Relaxed structures: Im-3m Li(110) on P63/mmc RhTe(10-11)

13 cells of Li(110) on 4 of RhTe(10-11), with [1-1-5] along [01-1-1]; the film is strained by −0.5% and −3.2% in the plane and +1.0% along its normal. The learned potential PET-MAD placed the film on the substrate, for up to three pairs of terminations. DFT then relaxed up to 6 Å on each side of the interface, with the rest of the substrate held and the rest of the film rigid, and the same atoms of each slab alone.

The interface (65 Li, 32 Rh and 32 Te atoms), relaxed in r2SCAN+rVV10:
129
Lattice="-6.0087 6.6669 0 -10.0144 -6.6669 0 0 0 34.56" pbc="T T F"
Te -8.015 -4.506 6.699
Te -10.018 2.161 6.699
Te -6.012 2.161 6.699
Te -2.007 2.161 6.699
Te -12.021 -1.057 7.137
Te -8.015 -1.057 7.137
Te -4.009 -1.057 7.137
Te -6.012 5.61 7.137
Rh -10.014 -2.754 7.219
Rh -6.008 -2.754 7.219
Rh -8.011 3.913 7.219
Rh -4.006 3.913 7.219
Rh -10.021 -5.331 8.411
Rh -12.024 1.336 8.411
Rh -8.018 1.336 8.411
Rh -4.012 1.336 8.411
Te -10.014 -3.004 9.748
Te -6.009 -3.004 9.748
Te -8.011 3.663 9.748
Te -4.006 3.663 9.748
Rh -12.018 -1.209 9.854
Rh -8.013 -1.209 9.854
Rh -4.007 -1.209 9.854
Rh -6.01 5.458 9.854
Te -14.024 0.659 10.104
Te -10.018 0.659 10.104
Te -6.013 0.659 10.104
Te -2.007 0.659 10.104
Rh -12.017 -3.61 11.404
Rh -8.011 -3.61 11.404
Rh -10.014 3.057 11.404
Rh -6.009 3.057 11.404
Te -12.051 -1.141 12.527
Te -5.997 5.499 12.555
Te -8.036 -1.222 12.653
Te -4.011 -1.184 12.68
Rh -13.994 0.645 12.78
Rh -10.023 0.607 12.818
Rh -6.088 0.622 12.814
Rh -1.918 0.64 12.858
Te -9.999 -4.189 13.114
Te -4.006 2.402 13.099
Te -8.054 2.453 13.148
Te -11.947 2.5 13.153
Rh -14.04 -1.816 14.237
Rh -10.229 -1.824 14.248
Rh -7.936 4.842 14.266
Rh -6.058 -1.783 14.388
Te -13.878 0.744 15.404
Te -6.073 0.631 15.518
Te -9.966 0.498 15.636
Te -1.78 0.684 15.565
Rh -9.768 -4.095 15.832
Rh -3.994 2.343 15.81
Rh -11.795 2.299 15.863
Rh -8.013 2.397 15.869
Te -5.995 4.154 16.005
Te -12.097 -2.54 16.073
Rh -3.917 -0.549 16.135
Te -7.641 -2.549 16.437
Rh -15.727 -0.082 16.948
Li -9.946 -1.681 17.1
Te -9.924 3.792 17.088
Rh -12.332 -0.198 17.252
Rh -7.912 0.029 17.336
Li -5.879 2.022 17.837
Li -7.826 5.379 17.844
Li -8.143 -4.929 17.928
Li -4.216 4.542 17.948
Li -10.767 -4.733 18.121
Li -5.623 -0.837 18.143
Li -3.348 1.147 18.094
Li -10.243 0.587 18.387
Li -5.923 -3.909 18.494
Li -8.279 2.422 18.541
Li -11.743 -2.304 18.799
Li -8.251 -2.107 19.005
Li -15.537 -0.227 19.684
Li -12.695 -0.102 19.939
Li -3.656 -2.133 20.077
Li -7.8 0.56 20.211
Li -2.14 0.3 20.748
Li -5.037 0.91 20.715
Li -6.655 3.772 20.714
Li -10.012 -1.142 20.818
Li -3.543 3.364 20.764
Li -7.83 -4.322 20.88
Li -10.623 -3.95 20.863
Li -10.674 1.946 20.941
Li -6.377 -1.841 20.966
Li -10.001 -5.366 23.166
Li -5.687 -3.314 23.166
Li -8.614 -2.801 23.166
Li -11.542 -2.289 23.166
Li -4.301 -0.75 23.166
Li -7.228 -0.237 23.166
Li -10.155 0.276 23.166
Li -13.082 0.788 23.166
Li -2.914 1.814 23.166
Li -5.841 2.327 23.166
Li -8.768 2.84 23.166
Li -4.455 4.891 23.166
Li -7.382 5.404 23.166
Li -7.843 -4.337 25.596
Li -10.77 -3.824 25.596
Li -3.529 -2.285 25.596
Li -6.457 -1.773 25.596
Li -9.384 -1.26 25.596
Li -12.311 -0.747 25.596
Li -15.238 -0.234 25.596
Li -2.143 0.279 25.596
Li -5.07 0.792 25.596
Li -7.997 1.304 25.596
Li -10.924 1.817 25.596
Li -3.683 3.356 25.596
Li -6.61 3.869 25.596
Li -9.999 -5.36 27.971
Li -5.686 -3.308 27.971
Li -8.613 -2.795 27.971
Li -11.54 -2.283 27.971
Li -4.299 -0.744 27.971
Li -7.226 -0.231 27.971
Li -10.153 0.282 27.971
Li -13.081 0.794 27.971
Li -2.912 1.82 27.971
Li -5.84 2.333 27.971
Li -8.767 2.846 27.971
Li -4.453 4.897 27.971
Li -7.38 5.41 27.971

The slab of P63/mmc RhTe(10-11) alone (32 Rh and 32 Te atoms), relaxed in r2SCAN+rVV10:
64
Lattice="-6.0087 6.6669 0 -10.0144 -6.6669 0 0 0 23.04" pbc="T T F"
Te -8.015 -4.506 6.51
Te -10.018 2.161 6.51
Te -6.012 2.161 6.51
Te -2.007 2.161 6.51
Te -12.021 -1.057 6.947
Te -8.015 -1.057 6.947
Te -4.009 -1.057 6.947
Te -6.012 5.61 6.947
Rh -10.014 -2.754 7.029
Rh -6.008 -2.754 7.029
Rh -8.011 3.913 7.029
Rh -4.006 3.913 7.029
Rh -10.021 -5.331 8.221
Rh -12.024 1.336 8.221
Rh -8.018 1.336 8.221
Rh -4.012 1.336 8.221
Te -10.014 -3.004 9.558
Te -6.009 -3.004 9.558
Te -8.011 3.663 9.558
Te -4.006 3.663 9.558
Rh -12.018 -1.209 9.665
Rh -8.013 -1.209 9.665
Rh -4.007 -1.209 9.665
Rh -6.01 5.458 9.665
Te -14.024 0.659 9.914
Te -10.018 0.659 9.914
Te -6.013 0.659 9.914
Te -2.007 0.659 9.914
Rh -12.017 -3.61 11.215
Rh -8.011 -3.61 11.215
Rh -10.014 3.057 11.215
Rh -6.009 3.057 11.215
Te -7.977 -1.137 12.33
Te -5.974 5.53 12.33
Te -11.995 -1.172 12.416
Te -3.983 -1.172 12.416
Rh -10.012 0.589 12.617
Rh -2 0.589 12.618
Rh -13.942 0.715 12.686
Rh -5.93 0.715 12.686
Te -10.05 -4.325 12.956
Te -8.047 2.341 12.957
Te -11.971 2.502 12.959
Te -3.96 2.502 12.958
Rh -9.87 -1.924 13.854
Rh -7.867 4.742 13.854
Rh -14.072 -1.712 14.015
Rh -6.061 -1.711 14.015
Rh -11.584 -0.236 15.06
Rh -3.572 -0.236 15.061
Rh -8.373 -0.166 15.235
Rh -0.362 -0.166 15.235
Te -13.983 0.69 15.358
Te -5.971 0.69 15.358
Rh -10.386 -4.067 15.53
Rh -8.383 2.6 15.53
Rh -12.072 2.571 15.553
Rh -4.06 2.572 15.553
Te -8.215 -2.597 15.962
Te -6.212 4.069 15.962
Te -12.191 -2.39 16.251
Te -4.18 -2.39 16.25
Te -10.097 1.01 16.731
Te -2.086 1.011 16.732

The strained slab of Im-3m Li(110) alone (65 Li atoms), relaxed in r2SCAN+rVV10:
65
Lattice="-6.0087 6.6669 0 -10.0144 -6.6669 0 0 0 23.04" pbc="T T F"
Li -10.059 -5.344 6.718
Li -5.745 -3.293 6.718
Li -8.672 -2.78 6.718
Li -11.599 -2.267 6.718
Li -4.358 -0.728 6.718
Li -7.285 -0.216 6.718
Li -10.213 0.297 6.718
Li -13.14 0.81 6.718
Li -2.971 1.836 6.718
Li -5.899 2.349 6.718
Li -8.826 2.861 6.718
Li -4.512 4.913 6.718
Li -7.439 5.426 6.718
Li -7.901 -4.32 9.091
Li -10.828 -3.808 9.091
Li -3.587 -2.269 9.091
Li -6.514 -1.756 9.091
Li -9.441 -1.243 9.091
Li -12.369 -0.73 9.091
Li -15.296 -0.218 9.091
Li -2.2 0.295 9.091
Li -5.127 0.808 9.091
Li -8.055 1.321 9.091
Li -10.982 1.834 9.091
Li -3.741 3.372 9.091
Li -6.668 3.885 9.091
Li -10.06 -5.351 11.517
Li -5.746 -3.299 11.517
Li -8.673 -2.786 11.517
Li -11.6 -2.274 11.517
Li -4.359 -0.735 11.517
Li -7.286 -0.222 11.517
Li -10.214 0.291 11.517
Li -13.141 0.804 11.517
Li -2.973 1.829 11.517
Li -5.9 2.342 11.517
Li -8.827 2.855 11.517
Li -4.513 4.906 11.517
Li -7.44 5.419 11.517
Li -7.902 -4.322 13.947
Li -10.829 -3.809 13.947
Li -3.588 -2.27 13.947
Li -6.515 -1.758 13.947
Li -9.442 -1.245 13.947
Li -12.37 -0.732 13.947
Li -15.297 -0.219 13.947
Li -2.201 0.294 13.947
Li -5.128 0.807 13.947
Li -8.056 1.32 13.947
Li -10.983 1.832 13.947
Li -3.742 3.371 13.947
Li -6.669 3.884 13.947
Li -10.058 -5.345 16.322
Li -5.744 -3.293 16.322
Li -8.671 -2.78 16.322
Li -11.599 -2.268 16.322
Li -4.357 -0.729 16.322
Li -7.285 -0.216 16.322
Li -10.212 0.297 16.322
Li -13.139 0.81 16.322
Li -2.971 1.835 16.322
Li -5.898 2.348 16.322
Li -8.825 2.861 16.322
Li -4.512 4.912 16.322
Li -7.439 5.425 16.322

The interface (65 Li, 32 Rh and 32 Te atoms), relaxed in r2SCAN+rVV10:
129
Lattice="-6.0087 6.6669 0 -10.0144 -6.6669 0 0 0 35.84" pbc="T T F"
Rh -14.02 -0.425 7.045
Rh -10.014 -0.425 7.045
Rh -6.008 -0.425 7.045
Rh -2.002 -0.425 7.045
Te -8.006 -4.661 7.704
Te -10.009 2.006 7.704
Te -6.003 2.006 7.704
Te -1.998 2.006 7.704
Rh -10.007 -2.983 8.203
Rh -6.002 -2.983 8.203
Rh -8.004 3.684 8.203
Rh -3.999 3.684 8.203
Te -12.016 -1.205 8.333
Te -8.011 -1.205 8.333
Te -4.005 -1.205 8.333
Te -6.008 5.462 8.333
Rh -10.02 -5.389 9.548
Rh -12.023 1.278 9.548
Rh -8.017 1.278 9.548
Rh -4.011 1.278 9.548
Te -10.014 -3.023 10.832
Te -6.008 -3.023 10.832
Te -8.011 3.644 10.832
Te -4.005 3.644 10.832
Rh -12.018 -1.183 11.015
Rh -8.012 -1.183 11.015
Rh -4.006 -1.183 11.015
Rh -6.009 5.484 11.015
Te -14.023 0.635 11.265
Te -10.017 0.635 11.265
Te -6.011 0.635 11.265
Te -2.006 0.635 11.265
Rh -12.034 -3.585 12.538
Rh -8.001 -3.59 12.528
Rh -10.022 3.065 12.53
Rh -6.023 3.062 12.536
Te -12.022 -1.158 13.729
Te -4.003 -1.19 13.743
Te -6.013 5.498 13.726
Te -7.997 -1.184 13.753
Rh -10.01 0.636 13.975
Rh -5.996 0.614 13.971
Rh -2.001 0.646 13.972
Rh -14.033 0.661 13.985
Te -10.017 -4.192 14.203
Te -8.013 2.433 14.225
Te -12.017 2.46 14.227
Te -4.012 2.454 14.221
Rh -14.029 -1.82 15.395
Rh -10.004 -1.83 15.412
Rh -8.008 4.817 15.393
Rh -5.972 -1.858 15.462
Te -10.015 0.538 16.742
Te -5.942 0.544 16.742
Te -14.056 0.605 16.732
Te -1.99 0.594 16.691
Rh -10.053 -4.326 16.945
Rh -7.965 2.256 16.983
Rh -3.986 2.305 16.992
Rh -11.988 2.27 17.056
Te -12.063 -2.51 17.169
Te -6.015 4.087 17.202
Te -7.988 -2.598 17.276
Te -3.933 -2.618 17.257
Li -7.965 0.043 18.526
Li -6.118 6.555 18.616
Li -5.902 -1.601 18.693
Li -12.202 0.013 18.655
Li -3.755 0.115 18.715
Li -10.086 -1.889 18.905
Li -11.922 -4.455 19.04
Li -9.705 1.889 19.061
Li -5.94 1.96 19.055
Li -4.062 4.211 19.094
Li -8.77 -4.501 19.173
Li -7.945 4.106 19.193
Li -6.187 -4.056 19.558
Li -8.436 -0.185 21.499
Li -4.01 2.052 21.541
Li -10.957 -5.272 21.633
Li -12.575 -2.01 21.619
Li -2.578 -0.896 21.62
Li -5.527 -0.495 21.557
Li -11.157 0.56 21.6
Li -14.08 0.774 21.611
Li -5.717 4.965 21.581
Li -9.81 -2.733 21.704
Li -7.211 2.386 21.686
Li -10.027 3.252 21.696
Li -7.006 -3.079 21.883
Li -9.046 -4.163 24.106
Li -11.973 -3.65 24.106
Li -4.732 -2.111 24.106
Li -7.659 -1.599 24.106
Li -10.587 -1.086 24.106
Li -13.514 -0.573 24.106
Li -0.418 -0.06 24.106
Li -3.345 0.453 24.106
Li -6.273 0.966 24.106
Li -9.2 1.479 24.106
Li -12.127 1.991 24.106
Li -4.886 3.53 24.106
Li -7.813 4.043 24.106
Li -11.202 -5.185 26.536
Li -6.888 -3.134 26.536
Li -9.815 -2.621 26.536
Li -12.743 -2.108 26.536
Li -2.574 -1.083 26.536
Li -5.501 -0.57 26.536
Li -8.429 -0.057 26.536
Li -11.356 0.456 26.536
Li -14.283 0.969 26.536
Li -4.115 1.995 26.536
Li -7.042 2.507 26.536
Li -9.969 3.02 26.536
Li -5.655 5.072 26.536
Li -9.044 -4.157 28.911
Li -11.972 -3.644 28.911
Li -4.731 -2.105 28.911
Li -7.658 -1.593 28.911
Li -10.585 -1.08 28.911
Li -13.512 -0.567 28.911
Li -0.417 -0.054 28.911
Li -3.344 0.459 28.911
Li -6.271 0.972 28.911
Li -9.198 1.485 28.911
Li -12.126 1.997 28.911
Li -4.885 3.536 28.911
Li -7.812 4.049 28.911

The slab of P63/mmc RhTe(10-11) alone (32 Rh and 32 Te atoms), relaxed in r2SCAN+rVV10:
64
Lattice="-6.0087 6.6669 0 -10.0144 -6.6669 0 0 0 24" pbc="T T F"
Rh -14.02 -0.425 6.912
Rh -10.014 -0.425 6.912
Rh -6.008 -0.425 6.912
Rh -2.002 -0.425 6.912
Te -8.006 -4.661 7.571
Te -10.009 2.006 7.571
Te -6.003 2.006 7.571
Te -1.998 2.006 7.571
Rh -10.007 -2.983 8.07
Rh -6.002 -2.983 8.07
Rh -8.004 3.684 8.07
Rh -3.999 3.684 8.07
Te -12.016 -1.205 8.2
Te -8.011 -1.205 8.2
Te -4.005 -1.205 8.2
Te -6.008 5.462 8.2
Rh -10.02 -5.389 9.415
Rh -12.023 1.278 9.415
Rh -8.017 1.278 9.415
Rh -4.011 1.278 9.415
Te -10.014 -3.023 10.699
Te -6.008 -3.023 10.699
Te -8.011 3.644 10.699
Te -4.005 3.644 10.699
Rh -12.018 -1.183 10.882
Rh -8.012 -1.183 10.882
Rh -4.006 -1.183 10.882
Rh -6.009 5.484 10.882
Te -14.023 0.635 11.132
Te -10.017 0.635 11.132
Te -6.011 0.635 11.132
Te -2.006 0.635 11.132
Rh -12.018 -3.628 12.339
Rh -8.012 -3.627 12.339
Rh -10.015 3.04 12.339
Rh -6.01 3.04 12.339
Te -12.008 -1.177 13.652
Te -8.002 -1.177 13.652
Te -3.996 -1.177 13.652
Te -5.999 5.491 13.652
Te -10.006 -4.205 14.011
Rh -14.005 0.697 13.956
Rh -9.998 0.697 13.956
Rh -5.992 0.697 13.955
Rh -1.987 0.697 13.956
Te -12.008 2.461 14.012
Te -8.002 2.462 14.011
Te -3.997 2.462 14.011
Rh -14.006 -1.871 15.337
Rh -10.001 -1.871 15.337
Rh -5.995 -1.871 15.336
Rh -7.997 4.796 15.337
Rh -9.997 -4.469 16.495
Rh -12 2.198 16.496
Rh -7.994 2.198 16.495
Rh -3.988 2.198 16.495
Te -14.004 0.502 16.68
Te -9.998 0.502 16.68
Te -5.992 0.502 16.68
Te -1.986 0.501 16.681
Te -11.999 -2.71 17.044
Te -7.993 -2.71 17.043
Te -9.996 3.957 17.043
Te -5.99 3.956 17.043
